Relaxed structures from a DFT study of Si on S's site in free-standing monolayer 1T-SnS2

They can include metastable forms and reference structures, such as a clean host or a free molecule. Learned potentials proposed many of the starting structures, and made any amorphous part.

A slab (S71SiSn36, charge +2), relaxed in HSE06:
108
Lattice="21.9573 0 0 -10.9787 19.0156 0 0 0 19" pbc="T T F"
S 2.278 1.138 7.28
S 10.996 16.409 7.312
S -7.166 16.791 7.692
S 5.698 1.095 7.877
S 12.841 13.524 7.874
S 9.066 13.557 7.936
Sn -10.436 18.656 7.873
S -5.423 13.652 8.046
S -3.525 16.88 8.039
S 20.625 1.084 8.091
S 3.561 4.229 8.09
S 7.329 4.233 8.113
S 10.96 10.462 8.086
S 9.27 1.052 8.157
S 11.011 4.205 8.249
S 12.814 7.348 8.248
S 5.439 7.364 8.197
S 9.134 7.352 8.177
S 7.264 10.507 8.179
S 14.654 10.49 8.159
S -1.763 13.717 8.214
S -0.204 4.333 8.335
S 1.79 7.416 8.273
S -3.646 10.537 8.261
S 0.002 10.566 8.298
S 3.649 10.579 8.272
S 1.881 13.768 8.313
S 5.496 13.797 8.293
S 0.12 16.91 8.274
S 12.933 1.053 8.381
S 14.678 4.198 8.444
S -1.903 7.396 8.397
S 16.455 7.375 8.359
S 3.793 16.979 8.457
S 18.265 4.22 8.63
S 7.45 17.208 8.579
S 16.679 1.064 8.717
Sn -9.058 15.737 9.027
Sn -7.198 18.995 9.031
Sn 9.114 15.601 9.247
Sn 10.981 12.602 9.412
Sn -5.425 15.816 9.366
Sn 1.702 3.129 9.47
Sn 5.456 3.145 9.455
Sn -7.298 12.652 9.492
Sn -3.611 19 9.48
Sn 9.119 3.153 9.62
Sn 7.282 6.304 9.616
Sn 9.121 9.459 9.601
Sn 12.783 9.5 9.623
Sn 7.27 12.582 9.632
Sn -3.636 12.68 9.631
Sn -1.787 15.84 9.627
Sn 11.001 -0.001 9.72
Sn 3.614 6.288 9.651
Sn 10.939 6.326 9.679
Sn 5.454 9.448 9.679
Sn -5.515 9.549 9.719
Sn 1.832 9.513 9.74
Sn 0.02 12.683 9.732
Sn 12.756 3.179 9.806
Sn 0.008 6.373 9.766
Sn 14.58 6.386 9.811
Sn -1.83 9.541 9.771
Sn 3.665 12.667 9.751
Sn 1.867 15.844 9.805
Sn -3.735 6.471 9.922
Sn 5.541 15.832 9.871
Sn 14.639 0.022 9.966
Si -0.558 1.457 10.094
Sn 16.356 3.272 10.087
S -9.397 18.083 10.073
Sn 19.9 3.483 10.304
Sn 18.199 0.137 10.47
S 11.009 14.977 10.642
S 3.569 1.909 10.705
S -7.413 14.89 10.745
S -5.614 17.947 10.732
S 7.228 2.06 10.963
S 5.441 5.176 11.023
S 9.198 11.65 10.981
S 12.763 11.717 10.961
S -3.718 14.832 10.995
S 1.802 5.123 11.105
S 9.086 5.252 11.088
S 3.652 8.385 11.148
S 7.31 8.417 11.087
S 10.941 8.478 11.084
S 5.512 11.579 11.149
S -5.547 11.718 11.072
S 7.495 14.744 11.051
S -1.89 17.952 11.061
S 10.889 2.103 11.166
S 12.726 5.317 11.217
S 0.016 8.471 11.216
S 14.563 8.555 11.172
S 1.84 11.623 11.198
S -1.848 11.671 11.17
S -0.018 14.798 11.175
S -3.717 8.597 11.271
S 3.7 14.76 11.257
S 1.795 17.942 11.282
S 9.536 18.875 11.264
S 14.503 2.133 11.396
S 16.362 5.455 11.39
S -1.858 5.559 11.492
S 5.464 17.856 11.551
S 18.032 2.332 11.72

A slab (S71SiSn36, charge +1, net moment 1 μB), relaxed in HSE06:
108
Lattice="21.9573 0 0 -10.9787 19.0156 0 0 0 19" pbc="T T F"
S 11.207 16.376 7.308
S 2.316 1.169 7.432
S -7.124 16.792 7.849
Sn -10.365 18.601 7.934
S 5.702 1.083 8.038
S 12.882 13.479 8.001
S 20.656 0.992 8.126
S 3.584 4.228 8.2
S 10.952 10.494 8.247
S -5.398 13.636 8.166
S 9.084 13.674 8.209
S -3.52 16.879 8.192
S 9.248 1.054 8.31
S 7.324 4.238 8.259
S 5.448 7.38 8.329
S 9.126 7.376 8.325
S 14.671 10.473 8.27
S 7.28 10.55 8.339
S -1.754 13.712 8.336
S 10.983 4.217 8.383
S -0.189 4.315 8.369
S 1.803 7.414 8.362
S 12.795 7.36 8.367
S 16.449 7.369 8.435
S -3.633 10.524 8.359
S 0.013 10.56 8.399
S 3.656 10.585 8.395
S 1.875 13.762 8.439
S 5.493 13.805 8.436
S 0.089 16.91 8.412
S 12.878 1.06 8.497
S 14.631 4.217 8.525
S -1.894 7.387 8.461
S 18.241 4.223 8.641
S 3.716 16.969 8.573
S 7.234 17.219 8.628
S 16.565 1.1 8.735
Sn -9.051 15.699 9.148
Sn -7.188 18.976 9.205
Sn 1.695 3.073 9.516
Sn -5.414 15.8 9.508
Sn 5.449 3.144 9.596
Sn -7.283 12.635 9.612
Sn 10.993 12.638 9.596
Sn 9.169 15.785 9.599
Sn -3.618 18.996 9.646
Sn 12.789 9.506 9.749
Sn -3.627 12.664 9.74
Sn 9.105 3.161 9.769
Sn 0.009 6.345 9.824
Sn 3.612 6.284 9.759
Sn 7.278 6.32 9.756
Sn 10.93 6.342 9.815
Sn 1.838 9.506 9.843
Sn 5.469 9.477 9.81
Sn 9.123 9.493 9.76
Sn 16.451 9.53 9.814
Sn 0.027 12.673 9.846
Sn 7.315 12.655 9.796
Sn -1.79 15.832 9.768
Sn 10.981 0.001 9.865
Sn 12.737 3.186 9.925
Sn 14.576 6.38 9.904
Sn -1.822 9.52 9.857
Sn 3.677 12.678 9.879
Sn 1.851 15.847 9.934
Sn 18.223 6.442 9.97
Sn 5.519 15.854 9.988
Sn 14.603 0.027 10.062
Si -0.573 1.396 10.137
Sn 16.338 3.252 10.124
S -9.408 18.079 10.184
Sn 19.896 3.442 10.275
Sn 18.152 0.078 10.403
S 3.557 1.916 10.838
S 11.21 14.837 10.871
S -7.36 14.872 10.869
S -5.599 17.939 10.901
S 7.219 2.071 11.116
S 12.809 11.669 11.099
S -3.698 14.808 11.13
S 1.783 5.097 11.168
S 5.429 5.183 11.153
S 9.078 5.265 11.23
S 7.304 8.424 11.23
S 10.947 8.477 11.224
S 9.204 11.648 11.163
S -5.521 11.688 11.182
S -1.895 17.948 11.215
S 10.876 2.116 11.305
S 12.725 5.324 11.332
S 0.014 8.439 11.296
S 3.647 8.383 11.257
S 14.584 8.526 11.276
S -3.703 8.555 11.347
S -1.839 11.643 11.273
S 1.84 11.61 11.311
S 5.517 11.598 11.28
S -0.02 14.785 11.305
S 7.435 14.784 11.258
S 9.485 18.854 11.318
S 16.374 5.425 11.448
S 3.68 14.768 11.385
S 1.77 17.956 11.412
S 14.487 2.149 11.487
S -1.859 5.498 11.517
S 5.418 17.91 11.633
S 18.039 2.282 11.692

A slab (S71SiSn36, net moment 2 μB), relaxed in HSE06:
108
Lattice="21.9573 0 0 -10.9787 19.0156 0 0 0 19" pbc="T T F"
S 0.002 4.292 7.919
S 12.811 1.057 8.05
S 3.686 4.232 8.01
S 7.316 4.217 8.046
S 10.978 4.221 8.043
S 14.64 4.217 8.042
S 18.267 4.235 7.997
S -1.848 7.422 7.973
S 1.849 7.423 7.974
S 5.502 7.398 8.009
S 9.152 7.391 8.031
S 12.806 7.392 8.03
S 16.455 7.4 8.008
S -3.669 10.58 8
S 0 10.586 7.985
S 3.669 10.58 7.999
S 7.328 10.568 8.024
S 10.979 10.569 8.043
S 14.63 10.569 8.026
S -5.495 13.744 8.038
S -1.834 13.749 8.015
S 1.833 13.748 8.014
S 5.495 13.743 8.034
S -0.001 16.912 8.034
S 3.665 16.908 8.046
S 1.827 1.014 8.115
S 5.48 1.049 8.081
S 16.476 1.049 8.073
S 20.13 1.012 8.102
S 9.145 1.057 8.052
S 9.158 13.744 8.075
S 12.801 13.745 8.078
S -7.331 16.901 8.099
S -3.666 16.908 8.05
S 7.331 16.898 8.092
S 10.979 16.935 8.188
Sn -1.859 3.224 9.364
Sn 1.857 3.226 9.388
Sn -3.664 6.368 9.447
Sn 0.001 6.366 9.399
Sn -1.83 9.525 9.433
Sn 1.83 9.525 9.432
Sn 7.32 -0.001 9.512
Sn 10.978 0.001 9.495
Sn 14.636 -0.002 9.507
Sn 5.5 3.161 9.516
Sn 9.151 3.168 9.499
Sn 12.806 3.168 9.497
Sn 16.457 3.161 9.507
Sn 7.321 6.338 9.48
Sn 10.979 6.336 9.486
Sn 14.637 6.338 9.478
Sn 3.665 6.37 9.451
Sn -5.489 9.514 9.461
Sn 5.489 9.515 9.459
Sn 9.149 9.503 9.484
Sn 12.808 9.503 9.484
Sn -7.31 12.666 9.494
Sn -3.659 12.683 9.466
Sn 0 12.687 9.452
Sn 3.659 12.683 9.463
Sn 7.31 12.666 9.491
Sn 10.979 12.666 9.522
Sn -5.486 15.846 9.512
Sn 5.486 15.846 9.506
Sn -1.829 15.851 9.482
Sn 1.829 15.85 9.48
Sn -9.124 15.814 9.581
Sn 9.124 15.813 9.577
Sn -7.325 19.013 9.568
Sn 7.324 19.013 9.556
Sn 10.976 18.915 9.734
S 10.98 2.115 10.949
S -1.825 5.326 10.871
S 1.827 5.339 10.879
S 5.476 5.298 10.923
S 9.148 5.287 10.938
S 12.812 5.286 10.937
S 16.483 5.295 10.918
S 10.979 8.445 10.934
S 14.647 8.449 10.922
S -3.654 8.466 10.9
S 0 8.463 10.871
S 3.655 8.47 10.9
S 7.311 8.45 10.922
S -5.474 11.605 10.925
S -1.825 11.621 10.901
S 1.825 11.622 10.9
S 5.474 11.607 10.922
S 9.138 11.599 10.947
S 12.819 11.599 10.948
S -3.647 14.781 10.937
S 0 14.785 10.922
S 3.647 14.781 10.934
S -1.821 17.955 10.947
S 1.823 17.956 10.945
Si 0.003 2.127 11.045
S 3.663 2.138 10.969
S 7.333 2.119 10.963
S 14.629 2.119 10.958
S 18.302 2.139 10.955
S -7.28 14.734 10.979
S 7.279 14.735 10.975
S 10.977 14.748 11.004
S -5.463 17.953 10.977
S 5.465 17.954 10.97
S -9.042 17.849 11.081
S 9.037 17.848 11.075

A slab (S71SiSn36), relaxed in HSE06:
108
Lattice="21.9573 0 0 -10.9787 19.0156 0 0 0 19" pbc="T T F"
S 11.407 16.349 7.27
S 2.325 1.168 7.559
S -7.087 16.787 7.984
Sn -10.335 18.548 8.016
S 12.932 13.445 8.086
S 20.664 0.912 8.211
S 5.699 1.073 8.175
S 3.592 4.22 8.307
S -5.367 13.624 8.267
S 9.128 13.709 8.346
S -3.51 16.881 8.325
S 9.233 1.056 8.446
S 7.317 4.237 8.382
S -0.173 4.31 8.415
S 1.818 7.415 8.445
S 5.454 7.387 8.436
S 9.123 7.384 8.438
S -3.612 10.517 8.443
S 10.96 10.499 8.353
S 14.696 10.458 8.353
S 7.295 10.575 8.45
S -1.737 13.715 8.444
S 10.966 4.222 8.503
S -1.879 7.387 8.525
S 12.788 7.362 8.462
S 16.45 7.366 8.507
S 0.03 10.561 8.488
S 3.666 10.593 8.49
S 1.878 13.766 8.544
S 5.496 13.818 8.524
S 0.071 16.917 8.539
S 12.845 1.07 8.615
S 14.597 4.236 8.612
S 18.223 4.239 8.676
S 3.662 16.973 8.681
S 7.072 17.289 8.672
S 16.492 1.144 8.8
Sn -9.036 15.652 9.256
Sn -7.191 18.955 9.345
Sn 1.682 3.039 9.591
Sn -5.396 15.787 9.631
Sn 5.44 3.14 9.718
Sn -7.267 12.618 9.709
Sn 11.003 12.655 9.704
Sn 9.278 15.967 9.742
Sn 12.799 9.505 9.84
Sn -3.61 12.655 9.834
Sn -3.625 18.994 9.789
Sn 9.095 3.167 9.897
Sn 0.015 6.333 9.887
Sn 3.613 6.284 9.855
Sn 7.275 6.332 9.868
Sn 10.924 6.354 9.925
Sn -5.493 9.518 9.894
Sn -1.805 9.511 9.935
Sn 1.855 9.51 9.933
Sn 5.488 9.507 9.909
Sn 9.129 9.52 9.869
Sn 0.047 12.672 9.946
Sn 7.366 12.729 9.894
Sn -1.782 15.83 9.893
Sn 10.972 0.005 9.998
Sn 12.726 3.194 10.04
Sn 14.576 6.381 9.991
Sn 18.228 6.43 10.025
Sn 3.705 12.697 9.974
Sn 1.854 15.856 10.052
Sn 5.535 15.878 10.07
Sn 14.591 0.033 10.165
Si -0.584 1.375 10.216
Sn 16.321 3.251 10.191
Sn 19.892 3.428 10.278
S -9.428 18.056 10.284
Sn 18.12 0.066 10.431
S 3.545 1.914 10.955
S 11.354 14.737 11.012
S -7.306 14.851 10.976
S -5.591 17.934 11.043
S 7.21 2.08 11.248
S 1.773 5.091 11.242
S 12.844 11.626 11.191
S -3.67 14.79 11.247
S 5.421 5.189 11.263
S 9.07 5.277 11.347
S 3.654 8.388 11.348
S 7.306 8.432 11.337
S 10.952 8.478 11.327
S 9.217 11.649 11.28
S -5.494 11.665 11.273
S 10.864 2.13 11.432
S 12.723 5.336 11.437
S 0.022 8.427 11.371
S -3.687 8.534 11.417
S 14.604 8.509 11.362
S -1.821 11.628 11.363
S 1.856 11.609 11.405
S 5.539 11.62 11.368
S -0.009 14.778 11.421
S 7.425 14.82 11.355
S -1.899 17.948 11.352
S 16.383 5.421 11.516
S 3.692 14.781 11.482
S 1.757 17.971 11.536
S 9.451 18.929 11.466
S 14.472 2.167 11.589
S -1.857 5.471 11.555
S 18.042 2.283 11.722
S 5.393 17.948 11.73

A slab (S71SiSn36), relaxed in HSE06:
108
Lattice="21.9573 0 0 -10.9787 19.0156 0 0 0 19" pbc="T T F"
S 2.004 0.882 7.691
S 3.793 4.301 7.732
S -0.063 4.462 7.688
S 5.598 1.032 7.879
S 1.864 7.501 7.876
S 9.211 1.054 8.016
S 7.368 4.233 7.958
S 5.521 7.433 7.956
S 9.167 7.405 8.049
S -0.016 10.605 8.006
S 3.689 10.619 8.014
S -1.822 13.738 8.046
S -3.632 16.869 8.008
S 12.857 1.067 8.116
S 20.122 1.052 8.054
S 11.003 4.231 8.073
S -1.955 7.441 8.058
S 12.809 7.394 8.12
S 16.436 7.389 8.149
S -3.682 10.579 8.07
S 7.337 10.582 8.071
S 10.978 10.565 8.12
S 14.622 10.555 8.103
S -5.488 13.707 8.07
S 12.788 13.709 8.149
S 1.857 13.763 8.059
S 5.523 13.77 8.115
S -7.341 16.772 8.06
S 0.039 16.912 8.06
S 3.707 16.93 8.129
S 16.514 1.11 8.235
S 14.653 4.238 8.174
S 9.168 13.74 8.173
S 7.389 16.916 8.234
S 18.346 4.21 8.401
S 10.99 16.954 8.402
Sn 1.851 3.181 8.841
Sn 3.683 0.022 9.247
Sn 0.031 6.347 9.244
Si -0.335 1.919 9.323
Sn 5.478 3.153 9.318
Sn 3.64 6.337 9.317
Sn 7.34 -0.001 9.413
Sn 7.298 6.326 9.434
Sn 1.839 9.526 9.411
Sn 10.992 0.003 9.515
Sn 9.132 3.165 9.469
Sn 10.954 6.335 9.537
Sn -1.822 9.533 9.488
Sn 5.477 9.495 9.467
Sn 9.133 9.488 9.536
Sn -3.649 12.683 9.512
Sn 0.013 12.689 9.483
Sn 3.669 12.686 9.513
Sn -5.464 15.84 9.49
Sn -1.813 15.851 9.484
Sn 1.845 15.855 9.531
Sn 14.654 0.007 9.605
Sn 12.774 3.174 9.57
Sn 14.603 6.358 9.619
Sn -5.502 9.537 9.553
Sn 12.792 9.498 9.573
Sn 7.306 12.645 9.569
Sn 10.978 12.638 9.618
Sn -7.3 12.651 9.553
Sn 5.503 15.856 9.604
Sn 18.363 0.037 9.657
Sn 16.383 3.2 9.71
Sn -3.711 6.441 9.651
Sn -9.085 15.75 9.652
Sn 9.133 15.757 9.71
Sn 19.841 3.443 10.24
Sn 11.072 18.63 10.241
S 3.539 2.141 10.626
S 1.795 5.164 10.624
S 5.429 5.247 10.796
S 0.037 8.413 10.827
S -5.503 18.01 10.83
S 7.263 2.119 10.855
S 9.097 5.27 10.93
S 3.637 8.4 10.852
S 7.282 8.413 10.929
S -1.808 11.63 10.949
S 1.831 11.606 10.922
S -1.842 17.967 10.924
S 10.926 2.112 10.972
S 12.756 5.286 11.026
S 10.948 8.434 11.001
S 14.623 8.479 11.032
S -3.678 8.553 11.026
S -5.472 11.63 10.998
S 5.463 11.575 10.971
S 9.126 11.573 11.025
S 12.824 11.594 11.032
S -7.24 14.722 11.027
S -3.64 14.803 10.95
S 0.003 14.791 10.952
S 3.653 14.782 11.001
S 1.82 17.956 11.002
S 14.551 2.12 11.083
S 16.416 5.341 11.119
S 7.282 14.71 11.083
S 11.003 14.716 11.119
S 5.504 17.967 11.062
S -1.81 5.631 11.184
S -8.836 17.801 11.185
S 18.094 2.067 11.311
S 9.007 17.806 11.312

A slab (S71SiSn36, charge +1, net moment 1 μB), relaxed in HSE06:
108
Lattice="21.9573 0 0 -10.9787 19.0156 0 0 0 19" pbc="T T F"
S 1.294 1.456 7.449
S 19.853 0.342 7.516
S 0.025 4.773 7.763
S 18.236 4.344 7.973
S 16.385 1.002 8.129
S 3.808 4.335 8.078
S 14.627 4.24 8.214
S -1.872 7.59 8.194
S 1.933 7.614 8.199
S 9.15 1.047 8.349
S 12.782 1.042 8.293
S 7.344 4.219 8.31
S 10.982 4.23 8.318
S 12.806 7.415 8.342
S 5.549 7.454 8.319
S 16.437 7.473 8.252
S 5.467 0.969 8.39
Si -0.536 1.341 8.42
S 9.167 7.405 8.372
S 3.707 10.638 8.39
S 7.347 10.571 8.438
S 14.627 10.596 8.42
S -3.693 10.658 8.372
S 0.01 10.658 8.353
S 1.84 13.748 8.416
S -1.849 13.772 8.425
S 7.303 16.687 8.381
S 3.651 16.847 8.352
S -0.019 16.898 8.389
S 10.991 10.567 8.458
S 5.5 13.696 8.451
S 9.176 13.677 8.503
S 12.814 13.726 8.535
S -5.53 13.782 8.478
S -3.698 16.898 8.46
S 11.017 16.83 8.635
S -7.392 16.974 8.594
Sn 1.767 3.412 9.12
Sn -1.765 3.478 9.173
Sn 16.507 3.143 9.546
Sn 0.056 6.524 9.52
Sn 7.274 18.963 9.499
Sn -3.652 6.411 9.589
Sn 5.468 3.17 9.694
Sn 12.835 3.164 9.726
Sn 14.663 6.324 9.715
Sn 3.677 6.413 9.669
Sn 3.655 19.006 9.712
Sn 7.38 0.02 9.841
Sn 11 0.009 9.802
Sn 9.162 3.174 9.783
Sn 7.327 6.326 9.786
Sn 10.998 6.322 9.795
Sn -5.483 9.517 9.811
Sn -1.832 9.582 9.767
Sn 1.863 9.583 9.785
Sn 1.83 15.858 9.838
Sn 5.502 9.517 9.852
Sn 9.158 9.473 9.884
Sn 12.823 9.475 9.865
Sn 7.306 12.63 9.935
Sn 14.647 12.641 9.94
Sn -3.656 12.7 9.883
Sn 0.006 12.711 9.853
Sn 3.669 12.687 9.889
Sn 5.463 15.813 9.873
Sn -1.816 15.861 9.88
Sn 10.98 12.614 9.979
Sn 9.097 15.724 9.968
Sn -5.463 15.827 9.964
Sn 12.81 15.742 10.058
Sn -7.127 18.946 10.084
Sn 10.94 18.692 10.299
S 18.493 2.097 10.764
S -1.74 5.227 10.905
S 3.452 2.145 10.981
S 16.576 5.228 11.044
S 1.802 5.332 10.95
S 14.729 2.133 11.106
S 5.529 18.031 11.147
S 7.278 2.141 11.225
S 11.009 2.128 11.221
S 5.432 5.252 11.156
S 9.154 5.263 11.24
S 12.866 5.254 11.194
S -3.631 8.409 11.185
S 3.659 8.438 11.232
S 14.684 8.39 11.247
S 0.001 8.454 11.155
S 1.862 17.995 11.244
S 7.314 8.397 11.293
S 11.003 8.394 11.301
S -5.463 11.592 11.336
S -1.822 11.625 11.298
S 1.826 11.628 11.308
S 0.012 14.812 11.319
S 3.647 14.81 11.332
S -1.797 17.992 11.301
S 5.477 11.587 11.359
S 9.141 11.554 11.387
S 12.833 11.56 11.384
S 7.275 14.729 11.394
S -7.283 14.765 11.44
S -3.63 14.789 11.371
S 8.923 17.884 11.359
S 10.952 14.723 11.468
S -5.377 17.943 11.455
S -9.071 17.946 11.551

A slab (S71SiSn36, charge -1, net moment 1 μB), relaxed in HSE06:
108
Lattice="21.9573 0 0 -10.9787 19.0156 0 0 0 19" pbc="T T F"
S 5.507 1.056 8.036
S 9.153 1.055 7.993
S 12.805 1.055 7.992
S 16.451 1.056 8.035
S 7.306 4.223 8.026
S 10.978 4.227 7.996
S 14.65 4.223 8.025
S -1.837 7.409 8.036
S 1.838 7.409 8.036
S 5.481 7.385 8.027
S 9.144 7.392 8.003
S 12.813 7.392 8.002
S 16.476 7.385 8.025
S -3.66 10.568 7.992
S 0 10.57 7.992
S 3.66 10.568 7.993
S 7.32 10.564 7.996
S 10.978 10.569 8.002
S 14.637 10.564 7.995
S -5.486 13.731 7.992
S -1.829 13.734 7.979
S 1.829 13.733 7.979
S 5.486 13.731 7.992
S 9.153 13.746 8.025
S 12.804 13.746 8.025
S -7.31 16.888 8.035
S -3.654 16.9 7.992
S 0 16.902 7.979
S 3.654 16.9 7.991
S 7.31 16.888 8.034
S 1.891 1.022 8.056
S 20.067 1.023 8.056
S 3.64 4.214 8.106
S 18.318 4.214 8.105
S 0 4.294 8.058
S 10.979 16.926 8.105
Sn 10.979 -0.001 9.434
Sn 12.804 3.165 9.449
Sn 10.979 6.339 9.448
Sn -5.488 9.514 9.449
Sn 9.149 9.508 9.448
Sn 12.808 9.508 9.448
Sn -7.313 12.675 9.449
Sn -3.659 12.677 9.434
Sn 0 12.678 9.429
Sn 3.659 12.677 9.435
Sn 7.313 12.675 9.45
Sn -1.829 15.846 9.428
Sn 1.829 15.846 9.428
Sn 3.659 0 9.508
Sn 18.299 0 9.508
Sn 5.506 3.152 9.518
Sn 9.154 3.165 9.45
Sn 16.452 3.152 9.516
Sn 0 6.337 9.509
Sn 7.316 6.337 9.471
Sn 14.641 6.337 9.469
Sn -3.653 6.361 9.517
Sn 3.653 6.361 9.519
Sn -1.829 9.512 9.455
Sn 1.83 9.512 9.455
Sn 5.488 9.514 9.451
Sn 10.979 12.68 9.469
Sn -9.126 15.841 9.517
Sn -5.485 15.844 9.454
Sn 5.485 15.844 9.454
Sn 9.126 15.841 9.516
Sn -3.655 19.013 9.455
Sn 3.656 19.013 9.454
Sn 1.854 3.183 9.569
Sn 20.103 3.183 9.569
Sn 10.979 18.988 9.567
S 7.377 2.108 10.924
S 10.979 2.11 10.895
S 14.581 2.108 10.923
S 5.515 5.297 10.943
S 9.162 5.284 10.903
S 12.796 5.284 10.902
S 16.442 5.297 10.941
S -3.684 8.503 10.923
S 0 8.496 10.917
S 3.684 8.504 10.925
S 7.328 8.461 10.903
S 10.979 8.451 10.897
S 14.63 8.461 10.902
S -5.487 11.622 10.894
S -1.83 11.636 10.889
S 1.83 11.637 10.889
S 5.487 11.622 10.895
S 9.145 11.609 10.902
S 12.813 11.609 10.902
S -7.286 14.743 10.923
S 7.286 14.743 10.923
S -3.646 14.782 10.888
S 0 14.79 10.878
S 3.646 14.782 10.888
S 10.979 14.761 10.941
S -5.45 17.936 10.916
S 5.45 17.937 10.915
S -1.816 17.951 10.889
S 1.816 17.951 10.888
Si 0 2.112 11.021
S 3.788 2.078 10.998
S 18.169 2.079 10.997
S -1.864 5.41 10.997
S 1.864 5.41 10.998
S -9.055 17.866 10.997
S 9.055 17.866 10.997

A slab (S71SiSn36, charge -1, net moment 1 μB), relaxed in HSE06:
108
Lattice="21.9573 0 0 -10.9787 19.0156 0 0 0 19" pbc="T T F"
S 11.38 16.304 7.285
S 2.395 1.03 7.394
S -7.073 16.76 7.963
Sn -10.319 18.53 7.975
S 5.743 1.076 8.103
S 12.937 13.444 8.113
S 3.664 4.275 8.241
S 20.662 0.843 8.279
S 7.345 4.253 8.346
S -5.371 13.612 8.281
S 9.129 13.706 8.348
S -3.501 16.869 8.291
S 9.253 1.057 8.404
S -0.287 4.394 8.38
S 1.81 7.439 8.417
S 5.473 7.417 8.408
S 9.139 7.4 8.432
S 10.971 10.508 8.371
S 14.701 10.46 8.388
S 7.304 10.59 8.444
S -1.745 13.706 8.44
S 10.985 4.236 8.491
S -1.9 7.422 8.542
S 12.8 7.371 8.483
S 16.453 7.369 8.542
S -3.625 10.524 8.47
S 0.017 10.569 8.489
S 3.663 10.606 8.471
S 1.867 13.764 8.529
S 5.489 13.816 8.51
S 0.067 16.912 8.512
S 12.842 1.077 8.593
S 14.601 4.244 8.626
S 18.19 4.24 8.678
S 3.641 16.969 8.658
S 7.044 17.277 8.652
S 16.465 1.139 8.785
Sn -9.038 15.665 9.271
Sn -7.175 18.976 9.265
Sn 1.708 3.066 9.536
Sn -5.401 15.794 9.616
Sn 5.457 3.144 9.665
Sn -7.268 12.625 9.741
Sn 11.002 12.669 9.72
Sn 9.273 15.998 9.729
Sn -3.622 19.001 9.736
Sn 3.624 6.293 9.809
Sn 7.28 6.338 9.846
Sn -3.615 12.66 9.849
Sn 9.108 3.172 9.864
Sn 0.009 6.347 9.879
Sn 10.929 6.36 9.928
Sn -5.49 9.514 9.932
Sn 1.854 9.51 9.915
Sn 5.493 9.517 9.891
Sn 9.131 9.53 9.872
Sn 12.802 9.512 9.866
Sn 0.042 12.672 9.939
Sn 7.367 12.744 9.891
Sn -1.788 15.834 9.869
Sn 10.968 0.009 9.966
Sn 12.734 3.196 10.037
Sn 14.584 6.38 10.018
Sn -1.813 9.516 9.957
Sn 3.7 12.698 9.956
Sn 1.844 15.856 10.029
Sn 5.521 15.878 10.049
Sn 14.576 0.034 10.144
Sn 18.242 6.41 10.052
Sn 16.337 3.245 10.198
Sn 19.972 3.398 10.178
Si -0.567 1.246 10.322
S -9.417 18.057 10.252
Sn 18.077 0.054 10.433
S 3.68 1.881 10.919
S 11.338 14.745 11.025
S -7.298 14.852 10.992
S -5.578 17.938 10.99
S 7.242 2.087 11.198
S 1.807 5.166 11.212
S 5.441 5.2 11.225
S 12.839 11.629 11.218
S -3.667 14.8 11.24
S 9.077 5.282 11.329
S 3.668 8.4 11.318
S 7.311 8.437 11.325
S 10.949 8.482 11.338
S -5.492 11.669 11.303
S 9.211 11.653 11.287
S 7.406 14.828 11.348
S -1.903 17.956 11.316
S 10.866 2.131 11.408
S 12.718 5.336 11.446
S 0.03 8.437 11.371
S -3.686 8.527 11.449
S 14.599 8.511 11.394
S -1.82 11.638 11.375
S 1.856 11.61 11.392
S 5.537 11.627 11.355
S -0.016 14.784 11.404
S -1.849 5.432 11.538
S 16.38 5.418 11.54
S 3.677 14.777 11.462
S 1.737 17.973 11.512
S 9.328 18.834 11.519
S 14.462 2.161 11.582
S 18.03 2.263 11.704
S 5.339 17.93 11.715
